Relaxed structures: amorphous B59N33H8 at 2.444 g/cm³

A learned potential made each cell by melting and quenching, and DFT then relaxed it at 0 K.

A cell of the glass, at a fixed density (B63H8N35), relaxed in r2SCAN+rVV10:
106
Lattice="9.2881 0 0 0 9.2881 0 0 0 9.2881" pbc="T T T"
N 9.224 3.266 0.005
B 1.738 6.412 0.148
N 7.758 1.176 0.225
N 4.396 1.719 0.2
N 6.504 8.357 0.291
B 2.882 1.694 0.42
N 2.692 5.359 0.378
N 5.345 6.019 0.427
B 6.651 4.885 0.479
H 2.348 4.443 0.659
N 1.872 7.851 0.829
N 5.892 3.636 0.921
B 3.329 8.371 0.861
B 0.718 2.624 1.105
N 2.231 2.616 1.35
B 8.836 6.109 1.303
B 8.309 0.925 1.522
B 4.703 1.092 1.523
N 7.652 5.384 1.49
B 6.8 8.301 1.702
B 5.162 6.417 1.896
N 3.832 9.273 1.856
N 0.061 1.73 2.016
B 6.016 3.046 2.195
B 1.233 7.805 2.233
H 3.626 5.074 2.307
N 7.738 9.179 2.334
N 0.197 6.812 2.392
N 5.971 7.458 2.484
N 5.299 1.834 2.565
N 4.222 5.779 2.717
B 2.591 2.397 2.786
B 7.39 5.012 2.858
H 9.258 3.99 2.999
B 3.116 0.502 3.051
N 6.774 3.752 3.163
B 0.681 1.331 3.327
H 3.642 3.154 3.308
B 1.666 9.058 3.287
B 4.144 1.943 3.538
B 7.788 0.034 3.753
H 1.519 4.83 3.817
B 8.942 6.601 3.778
N 1.541 2.582 3.867
B 5.905 7.784 3.883
B 0.698 3.937 3.953
N 7.768 5.833 3.984
B 4.302 5.9 4.135
N 8.957 0.758 4.406
N 6.711 8.813 4.529
B 6.903 3.49 4.561
N 5.066 6.994 4.693
B 0.787 8.97 4.733
B 2.628 9.074 4.763
B 0.644 7.293 4.918
B 3.804 1.317 5.098
B 2.207 2.564 5.219
B 4.13 4.614 5.158
B 7.461 5.066 5.25
N 7.385 2.379 5.342
B 8.501 1.588 5.523
B 9.105 4.216 5.483
N 1.792 6.565 5.506
B 5.725 4.283 5.631
B 2.802 7.614 5.587
N 2.926 4.044 5.87
B 1.783 5.149 5.946
B 6.505 9.278 5.915
B 2.409 0.991 5.955
B 5.071 7.219 6.139
B 6.227 2.636 6.156
B 5.313 1.095 6.409
B 1.172 1.913 6.619
N 3.801 7.514 6.617
B 6.586 5.431 6.7
N 9.137 1.384 6.805
B 8.281 4.85 6.82
B 3.889 1.736 6.92
B 0.57 4.66 6.928
N 7.548 8.861 6.904
B 3.65 3.39 7.075
N 6.174 6.833 7.055
B 8.805 0.106 7.34
B 5.765 4.054 7.343
B 7.401 7.513 7.388
B 2.37 1.388 7.626
H 1.699 2.582 7.621
H 3.851 5.973 7.932
B 6.59 2.728 7.992
B 3.427 7.19 7.967
B 7.205 4.479 8.136
H 2.194 6.93 8.061
N 4.403 4.04 8.201
B 5.375 1.334 8.264
B 8.855 7.204 8.324
N 0.243 8.485 8.261
B 9.259 4.616 8.495
N 2.084 0.778 8.924
B 8.053 2.459 8.9
B 6.654 0.39 8.982
B 4.042 5.347 9.006
N 4.078 7.948 9.026
B 1.319 8.89 9.107
B 5.125 3.001 9.152
N 0.218 6.086 9.197
B 5.439 7.442 9.2

A cell of the glass, at a fixed density (B62H9N35), relaxed in r2SCAN+rVV10:
106
Lattice="9.2623 0 0 0 9.2623 0 0 0 9.2623" pbc="T T T"
B 6.206 7.712 0.037
B 0.758 8.218 0.117
H 2.361 3.842 0.245
B 8.546 8.97 0.17
B 3.526 6.35 0.361
B 4.008 3.182 0.484
B 4.617 4.954 0.631
N 2.104 6.027 0.738
H 7.634 1.664 0.804
N 0.172 4.396 0.803
B 7.136 6.462 0.753
B 4.618 7.888 0.841
N 4.642 0.226 0.883
B 8.716 7.26 0.939
B 1.725 4.635 1.006
B 3.242 0.774 1.232
N 7.657 2.609 1.175
B 0.179 0.626 1.287
B 1.116 6.953 1.278
N 0.788 2.071 1.352
B 8.664 5.6 1.43
B 8.97 3.088 1.459
B 6.092 5.433 1.614
N 3.384 2.213 1.725
B 5.967 7.343 1.781
B 4.538 6.312 1.871
B 5.662 0.528 1.982
B 1.567 8.352 2.043
B 6.597 2.969 2.05
B 1.986 2.486 2.304
N 5.723 1.919 2.429
N 2.834 8.981 2.422
N 2 4.086 2.479
N 6.689 4.379 2.519
N 0.285 9.208 2.536
B 9.171 7.723 2.584
N 6.213 8.614 2.633
B 8.039 4.744 2.772
B 4.366 2.292 2.914
B 3.308 4.562 3.069
H 2.825 6.589 3.104
N 3.667 6.011 3.207
H 7.831 1.295 3.398
N 4.263 3.658 3.48
N 8.907 3.737 3.456
N 1.654 1.822 3.645
B 1.055 4.082 3.643
H 8.882 7.236 3.62
B 0.915 0.605 3.674
B 3.477 9.046 3.719
H 5.092 4.03 3.935
N 3.97 1.214 4.116
B 6.343 8.513 4.085
N 7.856 1.578 4.375
B 2.744 2.007 4.616
B 8.453 2.858 4.609
B 4.237 6.316 4.7
H 6.296 4.769 4.778
N 1.7 4.43 4.878
N 0.564 9.198 4.861
B 5.626 7.344 5.038
B 6.783 0.573 5.105
B 5.123 1.25 5.076
B 3.931 7.972 5.06
B 8.464 0.402 5.326
B 5.673 5.582 5.383
B 2.694 3.485 5.469
B 1.05 5.568 5.523
N 8.858 5.634 5.532
N 8.725 3.13 6.004
B 1.141 0.357 6.059
B 3.201 6.697 6.091
B 8.162 6.739 6.208
N 5.137 1.998 6.267
N 1.777 6.536 6.251
B 8.627 4.509 6.398
B 4.129 5.239 6.36
B 6.543 6.702 6.368
B 3.613 8.871 6.432
N 3.517 3.885 6.543
N 2.431 0.497 6.554
B 6.242 1.165 6.688
N 9.075 0.749 6.787
B 9.151 2.197 7.031
N 8.933 7.572 7.045
B 5.711 5.298 7.095
B 4.327 2.825 7.178
B 1.078 7.34 7.173
H 6.166 4.273 7.495
B 8.796 8.847 7.737
N 8.55 4.748 7.802
B 4.344 6.062 7.92
B 5.916 6.83 7.868
N 4.08 8.945 7.856
B 2.553 0.041 8.077
N 6.319 0.831 8.071
H 8.346 5.682 8.13
N 0.502 2.646 8.236
N 1.653 8.111 8.236
B 4.499 7.63 8.465
B 4.87 0.883 8.648
N 4.381 2.393 8.565
B 9.246 3.938 8.664
B 7.011 9.103 8.796
N 2.328 0.944 9.223
B 1.315 1.912 9.209

A cell of the glass, at a fixed density (B63H8N35), relaxed in r2SCAN+rVV10:
106
Lattice="9.2881 0 0 0 9.2881 0 0 0 9.2881" pbc="T T T"
B 0.61 7.356 0.017
B 8.587 1.344 0.137
B 1.15 3.287 0.369
N 3.239 5.239 0.42
B 4.708 5.615 0.507
N 3.857 2.191 0.596
B 0.469 4.81 0.605
B 8.027 5.086 0.586
B 1.434 8.772 0.551
B 2.412 1.921 0.679
N 1.012 6.219 0.945
B 7.479 7.845 1.008
B 2.496 6.155 1.191
B 6.239 3.378 1.289
N 8.744 1.149 1.535
N 7.87 6.501 1.482
H 6.547 0.239 1.591
N 7.239 4.351 1.684
N 5.235 6.074 1.808
B 4.442 1.971 1.888
B 0.648 3.595 2.018
B 9.175 6.117 2.03
N 3.052 7.135 2.023
N 6.861 8.642 1.978
N 1.529 9.009 2.016
B 6.666 5.764 2.231
B 2.34 1.157 2.321
N 5.6 2.656 2.332
B 0.156 0.191 2.361
B 9.005 2.268 2.514
B 4.4 7.031 2.471
B 8.316 3.805 2.571
N 3.842 0.929 2.683
B 2.117 7.881 2.816
B 1.301 2.279 3.129
B 1.775 3.971 3.14
B 0.181 4.92 3.16
B 4.808 0.148 3.364
H 6.834 5.902 3.405
B 7.314 8.894 3.386
N 4.747 8.001 3.529
N 8.856 8.84 3.478
B 6.098 2.331 3.692
N 6.21 0.819 3.898
B 7.95 2.975 3.947
B 2.925 4.458 4.113
N 1.697 7.494 4.125
B 0.421 8.112 4.407
B 5.593 7.425 4.493
H 6.861 4.71 4.591
B 1.109 4.807 4.638
B 1.54 3.122 4.668
B 6.756 3.555 4.805
N 6.887 8.138 4.753
H 3.344 1.331 4.897
B 2.226 6.161 4.894
N 5.468 2.898 5.096
B 3.929 5.491 5.108
N 5.245 6.222 5.124
B 6.779 0.414 5.249
B 2.994 2.42 5.2
B 4.148 3.656 5.2
N 8.152 1.174 5.722
B 7.805 7.507 5.655
N 9.16 8.117 5.83
B 8.17 2.891 5.881
B 0.025 0.415 6.009
B 0.514 3.77 6.001
B 6.074 5.788 6.186
H 3.703 0.11 6.331
B 1.701 2.486 6.261
B 1.177 5.578 6.287
N 7.385 6.403 6.415
B 5.626 2.156 6.524
B 2.954 5.962 6.486
N 6.112 0.629 6.605
N 1.198 1.034 6.592
B 3.401 3.033 6.711
B 4.028 4.661 6.657
N 4.077 8.589 6.834
B 0.615 7.207 6.903
B 3.083 7.528 7.016
N 7.078 2.775 7.065
B 7.397 1.212 7.245
N 5.465 4.917 7.222
B 5.408 8.735 7.205
B 2.272 4.38 7.251
N 1.804 8.021 7.344
N 4.462 2.301 7.432
B 1.731 0.156 7.569
B 7.86 6.255 7.796
H 0.37 2.29 7.953
B 6.53 3.902 8.006
B 6.259 7.558 8.123
N 8.952 7.176 8.194
N 7.984 0.517 8.424
H 8.587 3.292 8.548
B 5.769 5.891 8.47
N 7.327 5.134 8.561
B 7.744 8.305 8.692
B 4.72 2.525 8.826
N 9.269 2.598 8.849
B 2.287 4.386 8.906
H 3.108 0.248 9.04
N 2.11 0.528 8.986
N 5.943 3.191 9.196

A cell of the glass, at a fixed density (B62H9N35), relaxed in r2SCAN+rVV10:
106
Lattice="9.2623 0 0 0 9.2623 0 0 0 9.2623" pbc="T T T"
N 4.424 4.191 0.042
B 0.215 0.539 0.136
B 6.324 2.181 0.055
B 1.259 7.298 0.264
N 6.726 0.898 0.4
N 0.14 8.322 0.439
N 1.635 3.108 0.484
B 0.278 3.816 0.484
B 4.59 8.243 0.735
B 0.555 5.917 0.971
N 6.413 3.199 1.127
B 2.603 7.395 1.111
B 2.999 0.692 1.204
B 5.307 4.125 1.185
N 3.347 6.145 1.164
N 5.822 7.62 1.181
H 7.156 0.817 1.306
H 7.489 5.976 1.448
N 0.227 1.02 1.481
N 3.464 8.613 1.64
B 2.232 2.926 1.768
N 8.844 3.467 1.92
B 9.233 8.817 1.919
N 2.929 1.744 2.188
B 7.347 3.412 2.175
B 6.438 8.417 2.22
B 9.027 2.002 2.336
N 5.16 4.983 2.336
B 4.254 6.058 2.28
H 2.361 4.85 2.366
N 0.287 5.891 2.459
B 8.036 6.103 2.481
N 7.83 8.713 2.456
N 1.957 3.993 2.78
B 0.396 4.37 2.975
N 0.974 8.311 3.023
B 4.035 8.48 3.078
N 5.471 9.019 3.129
B 0.961 6.97 3.426
N 4.11 6.974 3.389
B 6.082 5.019 3.496
B 3.116 1.51 3.622
N 8.562 1.59 3.64
N 6.746 3.602 3.584
N 7.32 5.966 3.647
B 8.005 0.24 3.671
H 6.023 2.879 3.659
N 3.223 0.088 4.104
B 1.658 9.079 4.15
B 2.47 3.864 4.199
B 5.994 8.753 4.403
N 3.122 2.642 4.54
B 9.173 4.251 4.624
B 4.763 6.772 4.598
N 7.341 8.93 4.785
B 8.702 2.4 4.898
N 5.342 5.371 4.905
B 7.992 5.533 4.94
B 7.499 3.758 4.975
B 1.508 6.705 5.012
H 4.572 4.722 5.081
H 2.684 6.222 5.12
B 2.097 4.991 5.366
N 5.066 8.008 5.364
B 0.96 0.543 5.463
B 3.896 0.032 5.58
B 0.431 5.473 5.676
B 3.817 2.534 5.841
B 6.57 5.002 5.781
N 0.292 1.774 5.868
N 4.595 1.351 5.999
B 1.651 8.297 6.119
B 7.553 8.405 6.123
B 7.289 6.535 6.475
B 5.988 7.772 6.511
N 2.879 8.99 6.634
B 0.849 6.94 6.701
N 3.807 3.573 6.885
B 2.873 4.689 6.861
B 5.618 1.383 7.005
B 6.541 0.044 7.168
B 8.614 7.467 7.162
B 0.154 2.165 7.325
B 0.224 5.544 7.334
H 1.819 2.37 7.581
H 7.771 3.773 7.596
B 8.212 9.155 7.575
B 6.085 6.449 7.725
H 5.207 5.674 7.752
B 8.92 3.712 7.941
N 2.77 5.523 8.041
B 5.601 8.136 8.037
N 9.151 0.953 8.079
N 5.634 2.403 8.06
B 4.634 3.408 8.08
B 1.695 6.509 8.095
B 3.225 9.181 8.06
B 7.802 6.349 8.324
N 4.324 8.456 8.634
B 2.043 2.159 8.739
B 6.937 9.045 8.749
B 8.239 7.944 8.833
B 8.987 5.152 8.868
N 2.698 0.919 9.064
B 6.628 7.373 9.203
B 3.491 5.278 9.256

A cell of the glass, at a fixed density (B63H8N35), relaxed in r2SCAN+rVV10:
106
Lattice="9.2881 0 0 0 9.2881 0 0 0 9.2881" pbc="T T T"
B 8.539 7.962 0.04
N 3.076 5.4 0.44
N 0.668 5.542 0.41
N 3.494 2.477 0.479
N 7.649 6.968 0.497
H 3.543 8.383 0.601
N 7.992 4.196 0.724
N 6.587 0.418 0.759
N 8.994 9.073 0.775
B 4.712 3.229 0.873
H 1.82 8.497 0.858
B 1.05 0.081 1.024
B 7.974 0.704 1.072
N 1.433 1.37 1.454
B 2.836 1.785 1.548
B 5.077 6.734 1.549
B 3.515 5.999 1.741
B 0.22 5.757 1.777
B 3.632 7.735 1.764
N 8.332 1.758 1.945
B 5.884 0.316 2.034
B 7.639 6.566 1.954
B 0.423 2.164 2.097
B 8.043 4.852 2.082
N 4.897 3.803 2.199
B 5.047 8.237 2.509
B 4.959 5.277 2.562
B 7.269 2.262 2.749
H 7.696 8.678 2.772
N 0.809 3.283 2.947
N 6.128 1.398 2.957
B 5.999 6.787 3.014
B 2.57 6.856 2.973
B 3.42 1.57 3.124
B 3.925 3.203 3.094
B 0.108 4.527 3.115
B 0.947 6.391 3.094
B 7.536 3.751 3.384
B 7.584 7.633 3.353
B 3.486 5.406 3.504
B 3.506 8.29 3.485
B 5.019 1.744 3.795
N 3.069 4.043 3.854
B 1.855 3.238 3.972
B 4.993 7.708 4.226
B 3.082 0.576 4.33
B 5.14 5.926 4.303
B 9.005 7.204 4.31
B 0.421 5.629 4.485
B 3.55 6.767 4.488
N 0.601 8.429 4.517
B 1.997 8.114 4.582
N 7.332 3.8 4.771
B 7.11 8.526 4.821
B 0.009 0.307 5.034
H 1.516 2.83 5.039
H 0.57 1.343 5.107
N 5.251 2.292 5.122
N 5.743 8.408 5.275
N 7.95 0.156 5.532
B 6.468 2.944 5.552
B 7.277 5.005 5.585
N 5.974 5.62 5.565
N 2.5 7.003 5.583
B 1.597 5.718 5.691
B 8.799 6.135 5.737
N 3.158 1.149 5.797
H 2.253 1.653 5.814
B 4.162 2.25 5.998
N 1.959 4.629 6.603
B 5.407 8.748 6.607
B 7.679 0.551 6.899
B 3.372 4.552 6.895
B 5.44 5.875 6.875
N 6.634 2.996 6.967
B 8.348 5.21 7.038
N 4.016 5.775 6.996
B 3.189 7.063 7.032
B 3.033 0.321 7.155
N 4.044 3.146 7.226
B 8.584 6.8 7.213
B 1.121 3.705 7.318
N 4.02 8.413 7.276
N 1.601 0.111 7.481
N 6.373 0.109 7.478
N 8.629 1.462 7.554
B 0.766 1.33 7.666
N 9.007 4.04 7.701
B 5.485 3.138 7.786
B 1.16 8.107 7.84
N 1.637 2.502 7.891
B 7.907 2.775 7.855
H 3.525 1.134 8.045
N 9.022 7.865 7.981
N 2.062 7.008 8.051
N 6.046 6.13 8.161
B 3.065 2.401 8.329
B 7.376 6.174 8.561
B 4.547 8.287 8.761
B 5.912 9.282 8.876
H 3.878 5.459 9.107
B 1.933 6.021 9.106
N 5.721 3.302 9.17
B 9.066 4.579 9.152
B 5.314 6.896 9.2
B 7.171 3.298 9.283

A cell of the glass, at a fixed density (B62H9N35), relaxed in r2SCAN+rVV10:
106
Lattice="9.2623 0 0 0 9.2623 0 0 0 9.2623" pbc="T T T"
B 2.035 5.233 0.178
B 1.876 7.777 0.234
N 5.102 2.297 0.337
N 5.44 6.486 0.352
B 3.71 1.996 0.541
H 5.723 5.508 0.524
N 7.909 6.992 0.55
B 7.782 3.137 0.815
B 6.529 7.458 0.776
N 9.207 0.511 0.864
B 3.924 6.881 0.856
B 0.334 1.87 1.033
B 0.164 3.486 1.039
H 4.005 8.075 1.049
B 0.617 5.187 1.221
B 5.934 1.862 1.419
B 8.471 6.06 1.512
N 1.423 7.915 1.635
B 2.326 4.969 1.841
N 6.965 2.714 1.903
B 6.117 8.54 1.926
H 3.72 3.367 1.984
B 0.376 8.888 1.955
B 3.168 1.468 2.096
N 5.799 0.614 2.204
N 3.206 6.271 2.28
B 0.62 2.518 2.532
B 1.029 4.234 2.647
B 2.012 7.118 2.678
N 2.033 2.106 2.847
N 7.757 5.741 2.76
B 2.921 3.477 2.916
B 6.367 6.086 2.988
N 6.008 7.539 3.022
N 5.308 5.17 3.242
B 7.375 2.705 3.293
B 5.029 0.614 3.424
N 3.662 0.823 3.352
B 4.079 5.94 3.445
N 9.198 8.923 3.391
N 8.78 2.192 3.599
B 8.258 4.915 3.824
B 0.134 3.626 4.012
B 5.156 3.887 3.957
N 1.46 7.025 4.048
B 2.499 1.385 4.088
B 8.935 0.834 4.207
N 3.711 3.597 4.233
N 6.427 3.119 4.305
B 0.186 7.736 4.283
B 5.975 7.888 4.377
N 5.706 0.103 4.66
N 3.754 6.381 4.775
H 6.582 0.607 4.856
B 2.364 6.522 5.09
N 7.784 5.136 5.228
N 6.073 6.929 5.419
H 5.117 0.308 5.502
B 2.868 3.332 5.499
B 1.021 3.463 5.498
N 8.572 7.514 5.464
B 1.935 1.839 5.598
B 6.885 3.839 5.589
N 8.808 0.712 5.654
B 4.828 6.371 5.785
B 7.463 6.481 5.895
B 8.736 4.227 6.062
H 1.416 8.738 6.2
B 8.601 8.679 6.271
B 0.407 1.647 6.41
B 1.966 4.482 6.525
N 2.072 6.069 6.503
H 1.141 6.381 6.805
B 3.183 1.874 6.871
N 4.468 1.05 6.983
B 5.912 3.479 7.033
B 7.715 3.457 7.032
B 5.645 1.83 7.233
B 3.278 3.62 7.22
N 4.618 6.002 7.245
N 3.378 8.115 7.153
B 2.042 8.632 7.194
B 4.509 8.911 7.393
B 4.639 4.465 7.506
N 7.353 6.239 7.495
B 3.23 6.686 7.561
N 6.838 1.169 7.708
N 5.75 8.239 7.823
N 8.344 8.526 7.811
B 6.906 9.064 7.831
H 2.394 1.441 7.885
N 0.127 1.626 7.914
B 7.94 2.103 7.929
B 8.267 4.884 7.851
B 5.748 6.721 8
B 1.933 3.98 8.217
B 8.086 7.153 8.364
N 1.429 8.658 8.48
B 0.169 0.196 8.643
B 2.69 2.485 8.561
B 7.235 3.669 8.597
B 0.916 2.679 8.798
B 5.564 3.497 8.765
B 0.477 4.615 8.807
H 4.688 4.422 8.914
N 2.765 6.597 9.075
